Relaxed crystal structures

Cr2NiP (I-4), relaxed in r2SCAN:
{"group": "I-4", "cell": {"a": 9.258, "c": 4.645}, "sites": [["Cr", "8g", 0.0751, 0.1101, 0.2372], ["Ni", "8g", 0.3583, 0.0353, 0.9735], ["Cr", "8g", 0.1657, 0.2165, 0.7582], ["P", "8g", 0.3039, 0.0481, 0.4866]]}

VNi2Be (Fm-3m), relaxed in r2SCAN:
{"group": "Fm-3m", "cell": {"a": 5.528}, "sites": [["V", "4a", 0, 0, 0], ["Be", "4b", 0.5, 0.5, 0.5], ["Ni", "8c", 0.25, 0.25, 0.25]]}

ScTiNi2 (Fm-3m), relaxed in r2SCAN:
{"group": "Fm-3m", "cell": {"a": 6.134}, "sites": [["Ti", "4a", 0, 0, 0], ["Sc", "4b", 0.5, 0.5, 0.5], ["Ni", "8c", 0.25, 0.25, 0.25]]}

FeNiSiP (P21/m), relaxed in r2SCAN:
{"group": "P2_1/m", "cell": {"a": 5.196, "b": 3.125, "c": 5.759, "beta": 89.69}, "sites": [["Fe", "2e", 0.0006, 0.25, 0.2071], ["Ni", "2e", 0.5035, 0.25, 0.3112], ["P", "2e", 0.1806, 0.25, 0.5704], ["Si", "2e", 0.688, 0.25, 0.9326]]}
